Relaxed structures: amorphous Si65Y27Al8 oxide

A learned potential made each cell by melting and quenching, and DFT then relaxed it at 0 K.

A cell of the glass, with its volume free (Al3O64Si23Y9), relaxed in r2SCAN+rVV10:
99
Lattice="11.1597 0 0 0 11.1597 0 0 0 11.1597" pbc="T T T"
O 10.985 10.623 0.049
Si 7.594 8.491 0.192
Si 2.246 4.984 0.368
O 8.556 9.78 0.401
O 5.437 1.408 0.618
O 9.01 1.066 0.665
Si 9.669 10.781 1.008
Si 4.212 0.402 1.063
O 0.086 7.559 1.189
O 6.899 7.909 1.485
O 3.136 1.296 1.851
O 2.052 5.25 1.916
O 4.781 10.381 1.975
O 9.311 5.56 2.102
Al 10.329 6.925 2.507
O 4.665 7.134 2.622
O 9.91 10.724 2.585
O 7.67 3.436 2.811
Si 6.267 7.311 2.856
O 9.315 8.267 3.015
Si 8.241 4.901 3.081
Y 3.831 5.112 3.066
O 6.89 5.856 3.186
Al 3.52 1.857 3.421
O 4.895 2.966 3.407
Y 4.256 9.234 3.609
Si 9.691 9.607 3.789
Al 6.557 2.667 3.902
O 2.393 3.087 4.006
O 0.096 6.624 3.958
O 6.294 8.351 4.117
O 7.038 1.041 4.266
O 2.377 8.702 4.307
O 3.415 0.462 4.549
O 8.9 4.845 4.598
O 11.066 9.633 4.665
O 8.44 10.034 4.798
O 11.079 3.29 5.051
O 3.569 5.836 5.062
Si 8.087 0.421 5.31
Si 1.491 3.08 5.306
Si 10.771 6.958 5.429
Si 1.281 9.109 5.365
O 9.528 1.066 5.568
O 6.56 3.307 5.604
Si 9.935 4.275 5.645
O 9.349 7.567 5.687
Si 2.751 0.467 6.052
O 1.518 1.627 6.105
O 6.567 6.098 6.135
Y 7.382 8.095 6.079
O 10.812 5.524 6.282
O 0.792 7.787 6.292
O 1.903 10.27 6.341
O 2.009 4.161 6.408
Si 6.278 4.61 6.523
Si 3.313 5.162 6.457
O 7.352 0.368 6.792
O 9.288 3.514 6.901
O 4.64 4.273 6.908
O 3.875 0.87 7.101
Y 10.524 1.615 7.291
Y 5.695 1.836 7.47
O 6.224 9.16 7.707
O 3.004 5.936 7.867
O 6.788 4.22 8.037
Y 0.803 5.954 8.201
O 8.786 8.575 8.313
O 10.327 10.883 8.546
O 0.167 3.849 8.708
O 9.729 6.112 8.699
Y 7.96 10.564 8.692
Y 8.764 4.231 8.851
Si 5.586 8.483 9.032
O 8.98 1.853 9.125
Y 4.713 5.076 9.23
O 5.747 6.902 9.152
O 4.038 8.974 9.215
Si 9.487 7.579 9.326
O 1.662 10.314 9.251
O 6.444 0.838 9.371
O 5.006 2.874 9.482
O 0.59 1.51 9.704
O 11.087 7.947 9.697
Si 0.292 11.038 9.695
Si 0.362 3.066 10.117
Si 2.907 9.701 10.103
O 6.552 9.128 10.25
Si 5.989 2.004 10.41
O 1.425 6.1 10.533
Si 8.842 2.181 10.725
O 8.567 7.376 10.664
O 7.376 2.925 10.769
O 10.036 3.315 10.866
O 3.548 10.939 10.88
O 1.559 3.584 11.02
Si 0.894 7.613 11.018
O 3.801 5.027 11.148
O 2.192 8.575 11.051

A cell of the glass, with its volume free (Al2O64Si23Y10), relaxed in r2SCAN+rVV10:
99
Lattice="11.0044 0 0 0 11.0044 0 0 0 11.0044" pbc="T T T"
Si 0.598 1.526 0.25
Y 3.973 4.874 0.381
O 0.328 7.324 0.55
Y 1.22 9.416 0.552
Y 5.521 10.951 0.635
Y 9.191 6.536 0.764
O 10.416 4.77 0.936
O 9.331 8.84 0.997
O 1.188 2.756 1.086
O 0.182 0.245 1.158
O 8.015 3.434 1.222
O 5.194 6.245 1.442
O 1.833 5.309 1.582
O 7.485 10.459 1.629
Si 0.644 4.112 1.708
O 3.764 3.457 1.827
Si 1.076 6.749 1.841
O 7.23 7.788 1.934
O 2.275 7.872 1.996
O 5.33 1.346 2.135
Si 8.184 9.114 2.11
O 4.776 8.707 2.381
Si 5.74 7.313 2.456
Si 7.696 3.903 2.746
Si 4.808 2.719 2.771
O 8.494 5.353 2.837
O 6.128 3.768 3.03
O 10.989 6.69 3.028
Si 3.257 8.697 3.029
O 2.607 10.214 2.987
O 0.264 3.999 3.304
Al 10.099 5.312 3.634
O 8.797 9.095 3.606
O 8.561 2.981 3.756
O 5.883 6.903 4.009
O 1.26 1.402 4.104
O 0.292 9.916 4.102
O 9.26 0.583 4.244
O 4.111 2.495 4.202
Si 1.629 10.877 4.162
O 3.213 8.033 4.451
Si 9.734 10.074 4.49
Si 8.557 1.87 4.922
O 7.078 1.569 5.426
Y 0.586 2.939 5.392
O 9.997 5.083 5.357
Si 5.897 6.067 5.419
O 4.7 5.038 5.546
O 7.295 5.204 5.534
Al 4.077 3.455 5.589
O 2.388 10.591 5.627
O 5.234 10.706 5.598
Y 4.263 8.907 6.032
O 9.486 9.713 6.046
O 9.481 2.407 6.134
Si 8.719 5.596 6.196
O 8.691 7.214 6.156
Si 5.838 0.991 6.265
O 2.494 3.697 6.371
O 5.762 7.237 6.556
O 4.926 2.305 6.672
O 0.71 1.205 7.041
Si 8.911 8.553 6.992
Si 1.693 10.953 7.082
O 0.908 9.577 7.396
O 7.481 9.082 7.601
O 8.798 5.018 7.712
O 6.336 0.6 7.805
Si 2.083 4.284 7.887
O 2.177 5.927 7.86
O 0.56 3.752 7.993
O 3.756 8.186 7.989
O 2.932 0.057 8.147
O 9.923 8.139 8.198
Y 10.044 2.211 8.295
O 6.184 5.099 8.444
Si 7.247 10.453 8.546
Si 0.268 8.882 8.692
O 8.691 0.136 8.785
Y 5.113 2.872 8.793
Si 2.779 7.141 8.761
Y 5.778 7.35 8.797
Si 7.723 4.999 8.945
O 3.188 3.807 9
O 1.469 7.953 9.317
O 8.039 3.481 9.549
Si 3.082 0.352 9.76
O 6.484 9.719 9.785
O 3.837 6.62 9.876
O 10.913 9.884 9.884
O 4.433 1.188 9.99
O 7.915 6.254 9.956
O 1.727 1.159 10.146
O 10.236 1.847 10.445
O 7.194 1.327 10.772
O 5.787 3.627 10.768
O 3.205 10.096 10.784
Si 7.231 2.915 10.937
Y 9.092 10.943 10.981

A cell of the glass, with its volume free (Al3O62Si22Y9), relaxed in r2SCAN+rVV10:
96
Lattice="10.9229 0 0 0 10.9229 0 0 0 10.9229" pbc="T T T"
O 8.188 1.943 0.243
O 0.911 8.751 0.158
Si 10.306 9.67 0.207
Si 4.054 1.552 0.285
O 3.559 0.016 0.506
O 10.823 6.287 0.457
O 10.891 0.089 0.939
O 3.948 4.701 0.944
Si 5.694 7.527 0.932
Si 7.157 4.707 1.009
O 6.826 6.332 1.091
O 9.369 8.721 1.08
Y 9.903 2.606 1.231
Si 3.176 6.112 1.261
O 8.716 4.653 1.351
O 4.282 7.167 1.732
O 6.256 8.864 1.669
Y 1.838 10.268 1.72
O 4.091 2.274 1.776
Y 9.387 6.781 1.913
Si 4.635 3.77 2.151
O 6.253 4.024 2.223
O 2.144 5.74 2.416
O 0.337 2.938 3.133
Si 6.311 9.16 3.283
O 1.692 0.614 3.418
O 8.669 2.722 3.501
O 4.923 10.014 3.605
O 4.238 3.988 3.667
O 0.207 6.744 3.696
O 0.192 9.533 3.759
O 7.569 9.951 3.802
Si 1.685 6.119 3.926
O 6.32 7.608 3.948
Y 2.501 2.662 4.086
O 8.899 7.694 4.074
O 6.203 1.401 4.212
Si 10.088 2.623 4.216
O 2.654 7.312 4.47
Si 0.666 10.895 4.537
Y 6.643 3.457 4.629
Al 10.505 8.14 4.624
Si 5.077 0.365 4.657
O 10.278 1.021 4.706
Si 7.599 7.094 4.825
O 1.737 4.856 4.914
O 7.988 5.478 4.911
O 3.739 1.074 5.144
Y 8.085 0.283 5.463
O 10.206 3.672 5.491
O 1.265 10.563 5.95
O 1.703 2.573 6.017
Si 3.278 7.399 5.977
O 5.792 10.559 6.003
O 7.912 2.328 6.225
Al 9.193 4.997 6.182
O 4.505 6.413 6.218
O 3.76 8.929 6.188
Al 0.882 4.097 6.344
O 7.504 7.557 6.345
O 10.702 8.178 6.348
O 5.675 4.105 6.391
O 10.76 5.702 6.716
O 2.095 7.021 7.017
Si 4.877 9.709 7.046
Y 2.42 0.871 7.186
Si 5.065 5.266 7.287
Si 0.499 7.108 7.291
O 8.586 10.23 7.256
O 8.403 4.48 7.601
Si 8.204 2.883 7.724
Si 6.919 7.515 7.863
O 5.787 8.716 7.918
O 0.905 3.824 8.14
O 6.204 6.114 8.149
O 4.191 10.655 8.159
O 3.874 4.823 8.273
O 9.587 2.303 8.363
O 1.031 1.22 8.713
O 7.015 2.35 8.692
O 8.125 8.049 8.79
Si 8.497 9.703 8.764
Si 0.156 2.525 8.945
O 0.487 7.182 8.926
O 9.91 9.826 9.587
O 7.355 10.434 9.629
Y 2.469 4.276 9.665
Y 5.385 10.014 10.011
O 3.254 2.408 10.161
Si 6.927 2.339 10.297
O 5.296 7.904 10.385
O 0.269 3.095 10.477
Si 0.844 7.192 10.505
O 6.576 3.936 10.646
O 5.62 1.397 10.722
O 2.379 6.49 10.782

A cell of the glass, with its volume free (Al2O64Si23Y10), relaxed in r2SCAN+rVV10:
99
Lattice="10.9307 0 0 0 10.9307 0 0 0 10.9307" pbc="T T T"
O 6.723 4.601 0.129
Si 4.729 7.365 0.235
O 1.832 10.869 0.156
O 4.784 8.981 0.289
Si 2.973 1.055 0.372
O 8.895 1.868 0.473
Y 8.603 8.859 0.538
O 0.089 8.868 0.616
O 5.486 2.501 0.689
O 8.113 6.67 0.738
O 0.552 6.528 1.572
O 1.208 3.86 1.684
O 5.192 6.913 1.73
Si 9.229 1.538 2.02
O 2.7 1.589 1.967
Si 0.187 8.041 2.013
O 10.885 1.465 2.112
O 6.977 8.91 2.093
O 8.565 0.008 2.244
Si 1.283 2.391 2.386
Y 7.951 5.104 2.507
Si 0.665 5.175 2.53
O 9.599 8.236 2.527
O 5.765 0.202 2.745
Y 5.057 2.362 2.81
Si 5.958 7.79 2.873
Si 7.147 10.348 2.92
O 8.56 2.61 2.99
O 1.112 8.894 3.023
O 6.232 4.049 3.147
O 10.12 4.782 3.081
O 1.681 5.597 3.683
O 6.874 6.735 3.652
O 5.015 8.723 3.742
O 1.232 2.713 3.997
O 3.049 10.563 3.977
O 3.808 3.551 4.303
Si 1.901 9.536 4.295
Al 4.767 10.354 4.324
O 7.482 9.948 4.438
Y 9.46 9.186 4.531
Y 9.606 3.175 4.866
O 5.332 0.986 5.005
O 9.825 1.012 5
Y 5.731 5.001 4.995
O 8.182 5.049 4.965
O 10.158 7.183 5.021
O 2.472 8.196 5.027
Si 2.466 3.125 5.07
O 0.667 10.117 5.244
Y 1.337 6.23 5.61
Si 9.231 6.031 5.722
O 4.585 6.673 5.677
O 2.659 1.681 5.807
O 10.42 4.98 6.135
Si 3.718 7.915 6.12
Si 10.603 0.223 6.151
O 1.859 4.161 6.154
O 4.446 9.408 6.237
O 6.013 3.288 6.291
Si 5.692 1.736 6.388
O 9.555 10.081 6.792
O 7.146 1.133 7.036
O 8.553 6.871 6.958
O 0.481 1.242 7.13
O 8.979 3.14 7.233
Si 2.153 1.286 7.283
O 2.74 7.371 7.32
O 4.675 1.236 7.522
Al 4.235 10.492 7.634
O 2.549 10.781 7.842
Si 7.863 2.294 8.001
Y 0.224 3.902 8.049
O 2.347 2.596 8.198
Y 7.828 10.088 8.248
O 10.66 6.27 8.539
Si 9.137 6.834 8.5
O 5.414 9.866 8.759
O 8.679 1.126 8.886
O 6.868 2.876 9.137
O 8.171 5.723 9.201
O 8.793 8.279 9.205
O 1.103 9.016 9.229
O 1.951 4.742 9.281
Y 1.828 6.994 9.254
Si 2.954 3.493 9.435
O 4.527 3.879 9.521
O 10.742 2.587 9.672
Si 9.751 1.449 10.093
O 5.946 6.942 10.12
Si 5.867 3.367 10.348
O 10.264 10.828 10.293
Si 0.708 9.926 10.43
Si 5.439 10.175 10.385
Si 7.23 6.019 10.474
O 7.072 10.262 10.521
O 2.659 2.463 10.633
O 4.363 0.428 10.745
O 3.309 6.862 10.738
